Relaxed structures: Pnma ZrGe(110) on Fd-3m NdPt2(110)

1 cell of ZrGe(110) on 1 of NdPt2(110), with [001] along [1-10]; the film is strained by +1.4% and −4.3% in the plane and +1.0% along its normal. The learned potential PET-MAD placed the film on the substrate, for up to three pairs of terminations. DFT then relaxed up to 6 Å on each side of the interface, with the rest of the substrate held and the rest of the film rigid, and the same atoms of each slab alone.

The interface (14 Ge, 10 Nd, 20 Pt and 14 Zr atoms), relaxed in r2SCAN+rVV10:
58
Lattice="5.473 0 0 0 7.74 0 0 0 38.4" pbc="T T F"
Nd 0.001 6.028 6.75
Nd 2.733 3.662 6.761
Pt 1.371 0.969 7.294
Pt 4.11 0.965 7.295
Pt 0.001 3.201 7.947
Pt 2.739 6.476 7.946
Pt 1.377 4.833 9.623
Pt 4.112 4.844 9.622
Nd 2.742 2.005 9.76
Nd 0.007 7.665 9.761
Pt 0.002 2.922 11.048
Pt 2.739 6.751 11.053
Pt 1.368 0.968 12.452
Pt 4.105 0.968 12.452
Nd 2.736 3.87 12.452
Nd 0 5.805 12.452
Pt 0 2.903 13.82
Pt 2.736 6.772 13.82
Pt 1.385 4.813 15.139
Pt 4.097 4.82 15.141
Nd 2.774 1.911 15.168
Nd 5.462 7.53 15.443
Pt 5.465 2.974 16.476
Pt 2.737 6.713 16.58
Pt 4.144 1.043 17.845
Pt 1.422 1.069 17.767
Nd 2.728 3.971 17.995
Pt 0.004 3.103 19.123
Nd 0.011 6.068 19.182
Pt 2.73 6.892 19.284
Zr 1.518 1.292 20.517
Ge 4.288 0.712 20.621
Ge 1.536 3.927 21.025
Zr 4.139 3.218 21.607
Zr 2.756 6.186 22.034
Ge 5.394 5.501 22.38
Ge 2.719 0.978 22.93
Zr 0.044 0.273 23.303
Zr 1.421 3.245 23.78
Ge 4.274 2.509 24.247
Ge 1.542 5.801 24.568
Zr 4.191 5.075 24.991
Zr 2.753 0.308 25.553
Ge 5.376 7.308 25.971
Ge 2.643 2.896 26.312
Zr 0.021 2.154 26.71
Zr 1.431 5.11 27.277
Ge 4.239 4.37 27.696
Ge 1.558 7.67 27.983
Zr 4.151 6.919 28.467
Zr 2.76 2.169 28.959
Ge 5.421 1.417 29.342
Zr 0.015 3.991 30.119
Ge 2.687 4.639 30.062
Zr 1.404 6.955 30.594
Ge 4.248 6.212 31.302
Zr 4.006 1.102 31.596
Ge 1.278 1.823 31.556

The strained slab of Pnma ZrGe(110) alone (14 Ge and 14 Zr atoms), relaxed in r2SCAN+rVV10:
28
Lattice="5.473 0 0 0 7.74 0 0 0 24" pbc="T T F"
Ge 4.077 0.515 6.549
Zr 1.351 1.265 6.526
Ge 1.589 3.881 6.845
Zr 4.184 3.128 7.506
Zr 2.803 6.12 8.01
Ge 0.005 5.462 8.062
Ge 2.761 0.946 8.779
Zr 0.092 0.203 9.158
Zr 1.483 3.191 9.662
Ge 4.333 2.458 10.12
Ge 1.563 5.741 10.449
Zr 4.244 5.024 10.853
Zr 2.805 0.247 11.408
Ge 5.432 7.25 11.836
Ge 2.7 2.838 12.177
Zr 0.077 2.096 12.575
Zr 1.488 5.053 13.142
Ge 4.296 4.313 13.561
Ge 1.614 7.613 13.848
Zr 4.208 6.861 14.332
Zr 2.817 2.111 14.824
Ge 0.004 1.359 15.207
Ge 2.744 4.581 15.927
Zr 0.072 3.934 15.984
Zr 1.461 6.897 16.459
Ge 4.304 6.154 17.167
Ge 1.334 1.766 17.421
Zr 4.063 1.044 17.46

The interface (14 Ge, 10 Nd, 20 Pt and 14 Zr atoms), relaxed in r2SCAN+rVV10:
58
Lattice="5.473 0 0 0 7.74 0 0 0 38.4" pbc="T T F"
Nd 2.733 3.662 6.625
Nd 0.001 6.028 6.613
Pt 1.371 0.969 7.157
Pt 4.11 0.965 7.159
Pt 0.001 3.201 7.811
Pt 2.739 6.476 7.809
Pt 1.377 4.833 9.486
Pt 4.112 4.844 9.485
Nd 2.742 2.005 9.623
Nd 0.007 7.665 9.625
Pt 0.002 2.922 10.911
Pt 2.739 6.751 10.916
Pt 1.368 0.968 12.316
Pt 4.105 0.968 12.316
Nd 2.736 3.87 12.316
Nd 0 5.805 12.316
Pt 0 2.903 13.684
Pt 2.736 6.772 13.684
Nd 2.739 1.93 15.042
Pt 4.127 4.846 15.05
Pt 1.39 4.814 15.054
Nd 5.47 7.644 15.132
Pt 5.47 2.866 16.303
Pt 2.745 6.751 16.474
Pt 1.285 0.93 17.757
Pt 4.029 1.005 17.832
Nd 2.821 3.961 17.814
Nd 0.028 6.017 18.242
Pt 0.069 3.159 18.892
Pt 2.86 6.726 19.511
Ge 2.538 1.574 19.895
Zr 5.293 0.908 20.41
Zr 1.419 3.965 21.03
Ge 4.178 3.324 21.11
Ge 1.278 6.561 21.501
Zr 4.018 5.844 22.053
Zr 2.652 1.02 22.583
Ge 5.265 0.288 23.08
Ge 2.591 3.582 23.419
Zr 5.388 2.869 23.797
Zr 1.346 5.85 24.28
Ge 4.188 5.107 24.743
Ge 1.424 0.681 25.107
Zr 4.048 7.67 25.537
Zr 2.632 2.934 26.056
Ge 5.248 2.165 26.492
Ge 2.494 5.502 26.794
Zr 5.356 4.739 27.271
Zr 1.289 7.714 27.799
Ge 4.078 6.976 28.188
Ge 1.402 2.554 28.511
Zr 4.003 1.794 28.962
Zr 2.658 4.752 29.414
Ge 5.327 3.99 30.093
Zr 5.357 6.629 30.526
Ge 2.567 7.155 30.657
Zr 1.249 1.737 31.075
Ge 3.975 1.185 31.718

The strained slab of Pnma ZrGe(110) alone (14 Ge and 14 Zr atoms), relaxed in r2SCAN+rVV10:
28
Lattice="5.473 0 0 0 7.74 0 0 0 25.6" pbc="T T F"
Ge 2.655 1.589 6.896
Zr 5.392 1.02 7.521
Ge 4.091 3.349 7.957
Zr 1.285 3.873 8.047
Ge 1.318 6.495 8.502
Zr 3.994 5.756 9.154
Zr 2.633 0.97 9.624
Ge 5.245 0.222 10.076
Ge 2.561 3.533 10.391
Zr 5.355 2.807 10.796
Zr 1.282 5.77 11.303
Ge 4.128 5.019 11.782
Ge 1.379 0.6 12.11
Zr 4.005 7.592 12.537
Zr 2.589 2.855 13.055
Ge 5.205 2.086 13.492
Ge 2.451 5.423 13.794
Zr 5.313 4.661 14.27
Zr 1.246 7.635 14.798
Ge 4.035 6.897 15.188
Ge 1.36 2.475 15.511
Zr 3.96 1.715 15.961
Zr 2.615 4.673 16.414
Ge 5.285 3.912 17.093
Zr 5.315 6.551 17.525
Ge 2.525 7.076 17.656
Zr 1.206 1.658 18.074
Ge 3.932 1.107 18.717

The interface (14 Ge, 10 Nd, 20 Pt and 14 Zr atoms), relaxed in r2SCAN+rVV10:
58
Lattice="5.473 0 0 0 7.74 0 0 0 40.32" pbc="T T F"
Pt 2.742 7.135 7.253
Nd 2.736 2.239 7.896
Nd 0.002 7.54 8.079
Pt 1.352 4.78 8.604
Pt 4.122 4.781 8.603
Pt 0.003 2.562 9.336
Pt 2.737 6.74 9.852
Pt 1.364 0.968 11.078
Pt 4.112 0.967 11.077
Nd 2.737 3.725 11.099
Nd 5.472 5.82 11.172
Pt 0.001 2.909 12.458
Pt 2.738 6.81 12.553
Nd 0 0 13.893
Nd 2.736 1.935 13.893
Pt 1.368 4.838 13.893
Pt 4.105 4.838 13.893
Pt 5.471 2.898 15.243
Pt 2.727 6.767 15.243
Pt 4.111 0.943 16.606
Pt 1.366 0.958 16.592
Nd 2.721 3.888 16.586
Nd 5.46 5.867 16.636
Pt 0.014 2.797 18.023
Pt 2.687 6.768 17.97
Nd 2.799 1.87 19.217
Pt 4.109 4.862 19.206
Pt 1.416 4.743 19.406
Nd 0.17 7.446 19.711
Ge 5.372 3.143 20.653
Pt 2.89 6.883 20.725
Zr 2.886 4.204 21.701
Zr 4.197 1.231 22.347
Ge 1.542 1.913 22.346
Ge 4.433 6.333 22.735
Zr 1.548 7.125 23.34
Zr 0.061 4.109 23.821
Ge 2.685 4.881 24.321
Ge 0.029 1.565 24.671
Zr 2.815 2.297 25.054
Zr 4.231 7.059 25.536
Ge 1.61 0.062 26.023
Ge 4.331 4.486 26.347
Zr 1.478 5.236 26.789
Zr 0.062 2.233 27.308
Ge 2.677 3.002 27.745
Ge 5.397 7.405 28.047
Zr 2.786 0.427 28.523
Zr 4.192 5.193 29.051
Ge 1.508 5.93 29.44
Ge 4.305 2.613 29.764
Zr 1.432 3.373 30.214
Zr 0.088 0.414 30.667
Ge 2.757 1.176 31.345
Zr 2.787 6.277 31.778
Ge 5.47 5.752 31.909
Zr 4.151 3.43 32.327
Ge 1.405 3.981 32.97
